Relaxed structures from a DFT study of Al(CH3CH(CH2)CH3)3F adsorbed on Al-terminated RuAl(100)

They can include metastable forms and reference structures, such as a clean host or a free molecule. Learned potentials proposed many of the starting structures, and made any amorphous part.

A slab (Al73C12FH27Ru54), relaxed in rev-vdW-DF2 with the first 72 atoms held:
167
Lattice="12.6974 0 0 0 12.6974 0 0 0 30" pbc="T T F"
Al 0 0 6
Al 4.233 0 6
Al 8.465 0 6
Al 2.116 2.116 6
Al 6.349 2.116 6
Al 10.581 2.116 6
Al 0 4.233 6
Al 4.233 4.233 6
Al 8.465 4.233 6
Al 2.116 6.349 6
Al 6.349 6.349 6
Al 10.581 6.349 6
Al 0 8.465 6
Al 4.233 8.465 6
Al 8.465 8.465 6
Al 2.116 10.581 6
Al 6.349 10.581 6
Al 10.581 10.581 6
Ru 2.116 0 7.496
Ru 6.349 0 7.496
Ru 10.581 0 7.496
Ru 0 2.116 7.496
Ru 4.233 2.116 7.496
Ru 8.465 2.116 7.496
Ru 2.116 4.233 7.496
Ru 6.349 4.233 7.496
Ru 10.581 4.233 7.496
Ru 0 6.349 7.496
Ru 4.233 6.349 7.496
Ru 8.465 6.349 7.496
Ru 2.116 8.465 7.496
Ru 6.349 8.465 7.496
Ru 10.581 8.465 7.496
Ru 0 10.581 7.496
Ru 4.233 10.581 7.496
Ru 8.465 10.581 7.496
Al 0 0 8.993
Al 4.233 0 8.993
Al 8.465 0 8.993
Al 2.116 2.116 8.993
Al 6.349 2.116 8.993
Al 10.581 2.116 8.993
Al 0 4.233 8.993
Al 4.233 4.233 8.993
Al 8.465 4.233 8.993
Al 2.116 6.349 8.993
Al 6.349 6.349 8.993
Al 10.581 6.349 8.993
Al 0 8.465 8.993
Al 4.233 8.465 8.993
Al 8.465 8.465 8.993
Al 2.116 10.581 8.993
Al 6.349 10.581 8.993
Al 10.581 10.581 8.993
Ru 2.116 0 10.489
Ru 6.349 0 10.489
Ru 10.581 0 10.489
Ru 0 2.116 10.489
Ru 4.233 2.116 10.489
Ru 8.465 2.116 10.489
Ru 2.116 4.233 10.489
Ru 6.349 4.233 10.489
Ru 10.581 4.233 10.489
Ru 0 6.349 10.489
Ru 4.233 6.349 10.489
Ru 8.465 6.349 10.489
Ru 2.116 8.465 10.489
Ru 6.349 8.465 10.489
Ru 10.581 8.465 10.489
Ru 0 10.581 10.489
Ru 4.233 10.581 10.489
Ru 8.465 10.581 10.489
Al -0.001 0 11.955
Al 4.235 0.002 11.957
Al 8.463 0.001 11.963
Al 2.121 2.116 11.957
Al 6.349 2.117 11.97
Al 10.576 2.114 11.955
Al 0.003 4.233 11.953
Al 4.236 4.231 11.958
Al 8.461 4.231 11.959
Al 2.115 6.35 11.955
Al 6.35 6.344 11.959
Al 10.581 6.353 11.953
Al 0 8.465 11.956
Al 4.232 8.464 11.954
Al 8.465 8.466 11.958
Al 2.114 10.58 11.954
Al 6.351 10.585 11.959
Al 10.58 10.58 11.957
Ru 2.113 -0.001 13.532
Ru 6.355 0.015 13.541
Ru 0.006 2.117 13.53
Ru 4.246 2.117 13.537
Ru 8.447 2.115 13.54
Ru 2.115 4.234 13.53
Ru 6.354 4.219 13.542
Ru 10.582 4.239 13.511
Ru 8.466 6.346 13.533
Ru 0.001 6.35 13.533
Ru 4.232 6.351 13.525
Ru 2.116 8.465 13.536
Ru 6.348 8.463 13.535
Ru 10.582 8.466 13.533
Ru 0 10.58 13.531
Ru 4.229 10.579 13.521
Ru 8.467 10.586 13.539
Ru 10.577 12.695 13.526
Al 10.57 2.124 14.746
Al 4.239 -0.001 14.768
Al 12.686 0.001 14.777
Al 2.133 2.117 14.776
Al 4.238 4.233 14.773
Al 8.476 4.223 14.797
Al 12.689 4.232 14.776
Al 2.118 6.347 14.779
Al 6.35 6.332 14.776
Al 10.581 6.345 14.776
Al 4.233 8.465 14.778
Al 8.466 8.466 14.779
Al 12.695 8.466 14.782
Al 2.116 10.582 14.778
Al 6.346 10.595 14.767
Al 10.58 10.585 14.787
Al 8.466 12.695 14.825
Al 6.346 2.116 14.92
H 8.936 0.779 16.693
F 6.344 2.096 16.747
H 8.1 4.167 17.024
H 7.56 12.384 17.163
H 9.618 3.334 17.45
C 8.402 0.297 17.553
H 9.161 6.386 17.63
H 9.798 11.338 17.605
H 11.089 0.763 17.949
C 8.634 3.643 17.864
H 10.675 5.569 18.104
Al 7.509 2.002 18.206
H 5.609 4.234 18.202
C 9.403 12.115 18.302
H 4.153 3.257 18.502
C 9.682 5.89 18.467
C 10.6 0.237 18.787
C 4.883 3.936 18.977
C 8.884 4.681 18.97
H 7.879 10.768 19.096
H 4.343 4.842 19.295
H 7.903 5.053 19.323
H 9.84 6.639 19.259
H 11.355 12.296 19.271
H 10.282 0.999 19.519
H 5.489 1.191 19.486
C 8.723 11.377 19.457
C 6.268 1.938 19.751
H 10.574 3.626 19.847
H 9.429 10.709 19.974
C 5.564 3.245 20.166
C 9.596 4.03 20.16
H 8.326 12.092 20.196
H 6.775 1.508 20.636
H 9.005 3.2 20.578
H 6.332 3.94 20.556
H 3.744 2.339 20.941
H 9.776 4.756 20.968
C 4.547 3.01 21.288
H 4.08 3.951 21.623
H 5.023 2.537 22.16

A slab (Al73C12FH27Ru54), relaxed in rev-vdW-DF2 with the first 72 atoms held:
167
Lattice="12.6974 0 0 0 12.6974 0 0 0 30" pbc="T T F"
Al 0 0 6
Al 4.233 0 6
Al 8.465 0 6
Al 2.116 2.116 6
Al 6.349 2.116 6
Al 10.581 2.116 6
Al 0 4.233 6
Al 4.233 4.233 6
Al 8.465 4.233 6
Al 2.116 6.349 6
Al 6.349 6.349 6
Al 10.581 6.349 6
Al 0 8.465 6
Al 4.233 8.465 6
Al 8.465 8.465 6
Al 2.116 10.581 6
Al 6.349 10.581 6
Al 10.581 10.581 6
Ru 2.116 0 7.496
Ru 6.349 0 7.496
Ru 10.581 0 7.496
Ru 0 2.116 7.496
Ru 4.233 2.116 7.496
Ru 8.465 2.116 7.496
Ru 2.116 4.233 7.496
Ru 6.349 4.233 7.496
Ru 10.581 4.233 7.496
Ru 0 6.349 7.496
Ru 4.233 6.349 7.496
Ru 8.465 6.349 7.496
Ru 2.116 8.465 7.496
Ru 6.349 8.465 7.496
Ru 10.581 8.465 7.496
Ru 0 10.581 7.496
Ru 4.233 10.581 7.496
Ru 8.465 10.581 7.496
Al 0 0 8.993
Al 4.233 0 8.993
Al 8.465 0 8.993
Al 2.116 2.116 8.993
Al 6.349 2.116 8.993
Al 10.581 2.116 8.993
Al 0 4.233 8.993
Al 4.233 4.233 8.993
Al 8.465 4.233 8.993
Al 2.116 6.349 8.993
Al 6.349 6.349 8.993
Al 10.581 6.349 8.993
Al 0 8.465 8.993
Al 4.233 8.465 8.993
Al 8.465 8.465 8.993
Al 2.116 10.581 8.993
Al 6.349 10.581 8.993
Al 10.581 10.581 8.993
Ru 2.116 0 10.489
Ru 6.349 0 10.489
Ru 10.581 0 10.489
Ru 0 2.116 10.489
Ru 4.233 2.116 10.489
Ru 8.465 2.116 10.489
Ru 2.116 4.233 10.489
Ru 6.349 4.233 10.489
Ru 10.581 4.233 10.489
Ru 0 6.349 10.489
Ru 4.233 6.349 10.489
Ru 8.465 6.349 10.489
Ru 2.116 8.465 10.489
Ru 6.349 8.465 10.489
Ru 10.581 8.465 10.489
Ru 0 10.581 10.489
Ru 4.233 10.581 10.489
Ru 8.465 10.581 10.489
Al 0.003 -0.001 11.959
Al 8.462 0.001 11.959
Al 2.116 2.114 11.954
Al 6.349 2.112 11.958
Al 10.58 2.116 11.956
Al 4.233 4.231 11.955
Al 8.466 4.233 11.955
Al 12.695 4.234 11.954
Al 6.349 6.349 11.955
Al 10.581 6.349 11.956
Al 2.116 6.35 11.954
Al 4.232 8.47 11.958
Al 8.466 8.464 11.953
Al 12.696 8.465 11.955
Al 2.12 10.583 11.96
Al 6.346 10.583 11.961
Al 10.582 10.582 11.956
Al 4.234 12.694 11.969
Ru 10.583 0.001 13.538
Ru 4.234 2.104 13.524
Ru 8.464 2.119 13.529
Ru 12.694 2.117 13.527
Ru 2.114 4.235 13.524
Ru 6.349 4.232 13.528
Ru 10.581 4.234 13.536
Ru 4.23 6.347 13.535
Ru 8.466 6.349 13.532
Ru 12.695 6.35 13.533
Ru 2.114 8.466 13.525
Ru 6.349 8.466 13.523
Ru 10.582 8.464 13.533
Ru 0.002 10.581 13.532
Ru 4.238 10.595 13.547
Ru 8.464 10.58 13.526
Ru 2.13 12.696 13.536
Ru 6.337 12.692 13.544
Al 0.018 0 14.777
Al 8.451 -0.001 14.771
Al 2.12 2.115 14.764
Al 6.344 2.112 14.784
Al 10.578 2.117 14.78
Al 0.003 4.232 14.778
Al 4.232 4.214 14.768
Al 8.46 4.233 14.78
Al 2.115 6.351 14.778
Al 6.347 6.351 14.774
Al 10.579 6.351 14.783
Al 0.003 8.467 14.781
Al 4.233 8.476 14.768
Al 8.461 8.468 14.773
Al 2.125 10.583 14.789
Al 6.356 10.575 14.814
Al 10.578 10.581 14.778
Al 4.237 0.007 14.907
F 4.261 0.06 16.718
H 5.738 10.189 16.991
H 5.977 2.108 17.088
H 2.463 10.883 17.212
H 7.101 11.327 17.274
H 4.319 3.937 17.525
H 7.191 8.155 17.474
H 2.396 8.44 17.75
H 8.611 9.218 17.707
H 3.605 2.328 17.839
H 6.773 4.346 17.842
C 6.26 10.796 17.774
H 4.022 9.112 18.045
H 0.337 9.851 18
C 5.772 2.418 18.152
C 4.377 3.039 18.171
C 7.745 8.754 18.216
C 2.396 10.562 18.288
H 7.845 3.045 18.434
C 2.971 9.146 18.372
Al 4.932 12.199 18.361
C 6.831 3.466 18.508
H 0.463 11.553 18.522
C 0.905 10.551 18.64
C 6.847 9.837 18.825
C 5.846 1.16 19.034
H 8.139 8.064 18.98
C 3.204 11.564 19.137
H 6.912 0.894 19.169
H 4.122 3.364 19.194
H 6.005 9.321 19.327
H 2.595 12.48 19.281
H 2.937 8.784 19.413
H 8.447 11.183 19.436
H 6.687 3.815 19.544
H 0.763 10.244 19.69
C 7.617 10.617 19.895
H 5.487 1.435 20.046
H 3.323 11.141 20.154
H 6.974 11.34 20.419
H 8.048 9.941 20.649

A slab (Al73C12FH27Ru54), relaxed in rev-vdW-DF2 with the first 72 atoms held:
167
Lattice="12.6974 0 0 0 12.6974 0 0 0 30" pbc="T T F"
Al 0 0 6
Al 4.233 0 6
Al 8.465 0 6
Al 2.116 2.116 6
Al 6.349 2.116 6
Al 10.581 2.116 6
Al 0 4.233 6
Al 4.233 4.233 6
Al 8.465 4.233 6
Al 2.116 6.349 6
Al 6.349 6.349 6
Al 10.581 6.349 6
Al 0 8.465 6
Al 4.233 8.465 6
Al 8.465 8.465 6
Al 2.116 10.581 6
Al 6.349 10.581 6
Al 10.581 10.581 6
Ru 2.116 0 7.496
Ru 6.349 0 7.496
Ru 10.581 0 7.496
Ru 0 2.116 7.496
Ru 4.233 2.116 7.496
Ru 8.465 2.116 7.496
Ru 2.116 4.233 7.496
Ru 6.349 4.233 7.496
Ru 10.581 4.233 7.496
Ru 0 6.349 7.496
Ru 4.233 6.349 7.496
Ru 8.465 6.349 7.496
Ru 2.116 8.465 7.496
Ru 6.349 8.465 7.496
Ru 10.581 8.465 7.496
Ru 0 10.581 7.496
Ru 4.233 10.581 7.496
Ru 8.465 10.581 7.496
Al 0 0 8.993
Al 4.233 0 8.993
Al 8.465 0 8.993
Al 2.116 2.116 8.993
Al 6.349 2.116 8.993
Al 10.581 2.116 8.993
Al 0 4.233 8.993
Al 4.233 4.233 8.993
Al 8.465 4.233 8.993
Al 2.116 6.349 8.993
Al 6.349 6.349 8.993
Al 10.581 6.349 8.993
Al 0 8.465 8.993
Al 4.233 8.465 8.993
Al 8.465 8.465 8.993
Al 2.116 10.581 8.993
Al 6.349 10.581 8.993
Al 10.581 10.581 8.993
Ru 2.116 0 10.489
Ru 6.349 0 10.489
Ru 10.581 0 10.489
Ru 0 2.116 10.489
Ru 4.233 2.116 10.489
Ru 8.465 2.116 10.489
Ru 2.116 4.233 10.489
Ru 6.349 4.233 10.489
Ru 10.581 4.233 10.489
Ru 0 6.349 10.489
Ru 4.233 6.349 10.489
Ru 8.465 6.349 10.489
Ru 2.116 8.465 10.489
Ru 6.349 8.465 10.489
Ru 10.581 8.465 10.489
Ru 0 10.581 10.489
Ru 4.233 10.581 10.489
Ru 8.465 10.581 10.489
Al 4.234 0.006 11.956
Al 8.465 0 11.956
Al 12.694 -0.001 11.954
Al 2.118 2.12 11.959
Al 6.347 2.118 11.965
Al 10.58 2.116 11.956
Al 0.007 4.232 11.959
Al 4.233 4.232 11.971
Al 8.46 4.23 11.957
Al 2.118 6.346 11.958
Al 6.346 6.346 11.958
Al 10.583 6.349 11.953
Al 4.233 8.459 11.957
Al 8.465 8.468 11.953
Al 12.696 8.466 11.954
Al 2.115 10.58 11.952
Al 6.349 10.582 11.955
Al 10.582 10.581 11.956
Ru 6.35 0.004 13.53
Ru 10.58 -0.001 13.532
Ru 4.238 2.135 13.544
Ru 8.461 2.114 13.531
Ru 12.696 2.115 13.535
Ru 2.135 4.232 13.546
Ru 6.332 4.226 13.543
Ru 10.587 4.233 13.53
Ru -0.001 6.35 13.529
Ru 4.234 6.332 13.539
Ru 8.466 6.354 13.516
Ru 2.115 8.466 13.525
Ru 6.349 8.465 13.532
Ru 10.582 8.466 13.534
Ru -0.001 10.581 13.535
Ru 4.231 10.576 13.529
Ru 8.466 10.583 13.53
Ru 2.111 12.695 13.516
Al -0.001 0 14.778
Al 4.228 0.009 14.753
Al 8.46 0.002 14.787
Al 2.126 2.112 14.774
Al 6.354 2.108 14.838
Al 10.57 2.116 14.778
Al 0.017 4.233 14.776
Al 8.455 4.24 14.755
Al 6.352 6.34 14.779
Al 10.576 6.348 14.776
Al 2.12 6.35 14.774
Al 4.233 8.448 14.771
Al 0.002 8.464 14.779
Al 8.463 8.465 14.775
Al 2.117 10.582 14.776
Al 6.348 10.587 14.776
Al 10.578 10.582 14.781
Al 4.242 4.237 14.938
H 5.415 1.762 16.782
H 6.87 2.882 16.781
F 4.321 4.241 16.776
H 6.214 6.3 16.958
H 7.67 0.581 17.203
C 6.237 2.198 17.394
H 7.22 8.452 17.732
H 4.735 8.126 17.789
H 5.519 12.284 17.944
C 7.092 1.098 18.015
H 8.324 7.074 18.026
H 4.018 6.523 18.115
C 6.208 6.534 18.063
Al 5.179 3.67 18.343
C 7.355 7.517 18.306
C 4.86 7.188 18.359
H 8.759 2.427 18.488
H 7.432 4.848 18.621
C 6.223 0.025 18.673
C 6.397 5.2 18.802
C 8.128 1.672 18.984
H 2.719 3.525 18.972
H 6.839 11.905 19.08
H 3.51 1.978 19.235
H 8.788 0.882 19.374
C 3.619 3.065 19.43
H 4.79 7.443 19.43
H 7.404 7.783 19.375
H 5.63 0.451 19.496
H 7.635 2.157 19.842
H 6.358 5.411 19.889
H 2.52 5.208 20.803
H 4.287 5.369 20.927
C 3.58 3.304 20.95
H 5.735 3.235 21.289
C 3.42 4.79 21.282
H 4.931 1.653 21.435
H 2.699 2.781 21.373
C 4.819 2.728 21.642
H 3.331 4.95 22.368
H 4.772 2.858 22.734

A slab (Al73C12FH27Ru54), relaxed in rev-vdW-DF2 with the first 72 atoms held:
167
Lattice="12.6974 0 0 0 12.6974 0 0 0 30" pbc="T T F"
Al 0 0 6
Al 4.233 0 6
Al 8.465 0 6
Al 2.116 2.116 6
Al 6.349 2.116 6
Al 10.581 2.116 6
Al 0 4.233 6
Al 4.233 4.233 6
Al 8.465 4.233 6
Al 2.116 6.349 6
Al 6.349 6.349 6
Al 10.581 6.349 6
Al 0 8.465 6
Al 4.233 8.465 6
Al 8.465 8.465 6
Al 2.116 10.581 6
Al 6.349 10.581 6
Al 10.581 10.581 6
Ru 2.116 0 7.496
Ru 6.349 0 7.496
Ru 10.581 0 7.496
Ru 0 2.116 7.496
Ru 4.233 2.116 7.496
Ru 8.465 2.116 7.496
Ru 2.116 4.233 7.496
Ru 6.349 4.233 7.496
Ru 10.581 4.233 7.496
Ru 0 6.349 7.496
Ru 4.233 6.349 7.496
Ru 8.465 6.349 7.496
Ru 2.116 8.465 7.496
Ru 6.349 8.465 7.496
Ru 10.581 8.465 7.496
Ru 0 10.581 7.496
Ru 4.233 10.581 7.496
Ru 8.465 10.581 7.496
Al 0 0 8.993
Al 4.233 0 8.993
Al 8.465 0 8.993
Al 2.116 2.116 8.993
Al 6.349 2.116 8.993
Al 10.581 2.116 8.993
Al 0 4.233 8.993
Al 4.233 4.233 8.993
Al 8.465 4.233 8.993
Al 2.116 6.349 8.993
Al 6.349 6.349 8.993
Al 10.581 6.349 8.993
Al 0 8.465 8.993
Al 4.233 8.465 8.993
Al 8.465 8.465 8.993
Al 2.116 10.581 8.993
Al 6.349 10.581 8.993
Al 10.581 10.581 8.993
Ru 2.116 0 10.489
Ru 6.349 0 10.489
Ru 10.581 0 10.489
Ru 0 2.116 10.489
Ru 4.233 2.116 10.489
Ru 8.465 2.116 10.489
Ru 2.116 4.233 10.489
Ru 6.349 4.233 10.489
Ru 10.581 4.233 10.489
Ru 0 6.349 10.489
Ru 4.233 6.349 10.489
Ru 8.465 6.349 10.489
Ru 2.116 8.465 10.489
Ru 6.349 8.465 10.489
Ru 10.581 8.465 10.489
Ru 0 10.581 10.489
Ru 4.233 10.581 10.489
Ru 8.465 10.581 10.489
Al 12.696 0 11.955
Al 2.114 2.117 11.953
Al 6.351 2.111 11.959
Al 10.58 2.116 11.957
Al 0 4.233 11.955
Al 4.232 4.234 11.954
Al 8.465 4.23 11.958
Al 2.116 6.347 11.954
Al 10.581 6.345 11.953
Al 6.349 6.354 11.96
Al 0.002 8.463 11.952
Al 4.235 8.465 11.957
Al 8.461 8.467 11.957
Al 2.121 10.581 11.955
Al 6.349 10.582 11.971
Al 10.575 10.583 11.956
Al 4.236 12.695 11.958
Al 8.463 12.696 11.966
Ru 2.115 0 13.53
Ru 10.576 0.001 13.532
Ru -0.001 2.117 13.529
Ru 4.227 2.117 13.519
Ru 8.467 2.11 13.538
Ru 2.115 4.233 13.534
Ru 6.349 4.236 13.533
Ru 10.582 4.231 13.531
Ru 0.001 6.347 13.532
Ru 4.232 6.346 13.529
Ru 8.466 6.347 13.535
Ru 2.114 8.463 13.526
Ru 6.349 8.481 13.546
Ru 10.583 8.459 13.514
Ru 0.005 10.579 13.527
Ru 4.245 10.582 13.532
Ru 8.446 10.586 13.543
Ru 6.356 12.682 13.546
Al 4.238 0.001 14.778
Al 2.116 2.113 14.775
Al 6.34 2.104 14.763
Al 10.581 2.112 14.787
Al -0.001 4.23 14.781
Al 4.233 4.227 14.778
Al 8.466 4.225 14.781
Al 2.118 6.35 14.779
Al 10.582 6.35 14.777
Al 6.348 6.364 14.779
Al 4.231 8.469 14.772
Al 8.47 8.474 14.771
Al 12.692 8.465 14.777
Al 2.133 10.581 14.77
Al 10.574 10.575 14.751
Al 8.473 12.696 14.841
Al 12.692 12.696 14.776
Al 6.338 10.587 14.926
F 6.283 10.651 16.76
H 8.797 11.683 16.797
H 7.784 0.506 16.853
H 4.181 12.535 16.95
H 10.115 1.093 17.405
H 8.765 9.365 17.366
C 8.387 12.481 17.456
H 8.914 7.604 17.659
H 2.035 0.812 17.76
H 2.407 11.037 17.873
H 3.395 1.949 18.012
H 6.588 8.407 18.12
C 8.721 8.578 18.142
H 4.037 10.354 18.125
H 10.905 11.527 18.074
C 3.982 12.544 18.062
C 9.524 0.52 18.161
C 2.979 0.974 18.312
Al 6.827 11.504 18.332
C 3.368 11.185 18.396
H 5.672 1.106 18.532
H 8.297 2.251 18.684
C 5.333 0.074 18.756
H 9.555 8.774 18.838
C 10.49 12.229 18.817
C 7.379 8.586 18.877
C 8.984 1.538 19.168
H 11.333 0.054 19.296
H 2.735 1.031 19.386
H 7.482 6.453 19.379
C 7.114 9.95 19.546
H 3.168 11.118 19.479
H 9.799 2.113 19.632
H 9.975 11.631 19.587
H 5.154 0.064 19.85
C 7.326 7.425 19.876
H 8.426 1.032 19.974
H 6.204 9.865 20.172
H 7.933 10.151 20.265
H 6.356 7.392 20.392
H 8.109 7.542 20.643
